Relaxed crystal structures

CuSbAs2 (I-42d), relaxed in r2SCAN+rVV10:
{"group": "I-42d", "cell": {"a": 5.738, "c": 11.602}, "sites": [["Cu", "4a", 0, 0, 0], ["Sb", "4b", 0, 0, 0.5], ["As", "8d", 0.2049, 0.25, 0.125]]}

NbSbS2 (P-6m2), relaxed in r2SCAN+rVV10:
{"group": "P-6m2", "cell": {"a": 3.35, "c": 8.566}, "sites": [["Sb", "1a", 0, 0, 0], ["Nb", "1d", "1/3", "2/3", 0.5], ["S", "2g", 0, 0, 0.3198]]}

Co2SbTe (P-6m2), relaxed in r2SCAN+rVV10:
{"group": "P-6m2", "cell": {"a": 4.07, "c": 5.034}, "sites": [["Co", "2g", 0, 0, 0.2434], ["Sb", "1c", "1/3", "2/3", 0], ["Te", "1f", "2/3", "1/3", 0.5]]}

TaSbN2 (R-3m), relaxed in r2SCAN+rVV10:
{"group": "R-3m", "cell": {"a": 3.154, "c": 20.301}, "sites": [["Sb", "3a", 0, 0, 0], ["Ta", "3b", 0, 0, 0.5], ["N", "6c", 0, 0, 0.1141]]}

Cu2SbS (P-3m1), relaxed in r2SCAN:
{"group": "P-3m1", "cell": {"a": 3.932, "c": 11.55}, "sites": [["Cu", "2d", "2/3", "1/3", 0.0603], ["Sb", "2d", "1/3", "2/3", 0.1647], ["Cu", "2d", "1/3", "2/3", 0.3948], ["S", "2d", "2/3", "1/3", 0.3959]]}

NbSbS2 (R-3m), relaxed in r2SCAN+rVV10:
{"group": "R-3m", "cell": {"a": 3.324, "c": 56.257}, "sites": [["Sb", "6c", 0, 0, 0.0257], ["S", "6c", 0, 0, 0.0855], ["Nb", "6c", 0, 0, 0.4468], ["S", "6c", 0, 0, 0.141]]}

YSbSe2 (R-3m), relaxed in r2SCAN+rVV10:
{"group": "R-3m", "cell": {"a": 4.127, "c": 46.179}, "sites": [["Sb", "6c", 0, 0, 0.6841], ["Se", "6c", 0, 0, 0.0653], ["Y", "6c", 0, 0, 0.4365], ["Se", "6c", 0, 0, 0.8002]]}

CoSbTe2 (Immm), relaxed in r2SCAN+rVV10:
{"group": "Immm", "cell": {"a": 9.254, "b": 9.127, "c": 9.484}, "sites": [["Co", "8k", 0.25, 0.25, 0.25], ["Sb", "8l", 0, 0.3401, 0.1545], ["Te", "8m", 0.1503, 0, 0.3218], ["Te", "8n", 0.3172, 0.1516, 0]]}

CuSbP2 (I-42d), relaxed in r2SCAN+rVV10:
{"group": "I-42d", "cell": {"a": 5.51, "c": 11.065}, "sites": [["Cu", "4a", 0, 0, 0], ["Sb", "4b", 0, 0, 0.5], ["P", "8d", 0.2083, 0.25, 0.125]]}

AuSbP2 (I-42d), relaxed in r2SCAN:
{"group": "I-42d", "cell": {"a": 5.757, "c": 11.499}, "sites": [["Au", "4a", 0, 0, 0], ["Sb", "4b", 0, 0, 0.5], ["P", "8d", 0.2289, 0.25, 0.125]]}

AgSbSe2 (P4/mmm), relaxed in r2SCAN+rVV10:
{"group": "P4/mmm", "cell": {"a": 4.063, "c": 5.628}, "sites": [["Ag", "1a", 0, 0, 0], ["Sb", "1d", 0.5, 0.5, 0.5], ["Se", "1c", 0.5, 0.5, 0], ["Se", "1b", 0, 0, 0.5]]}
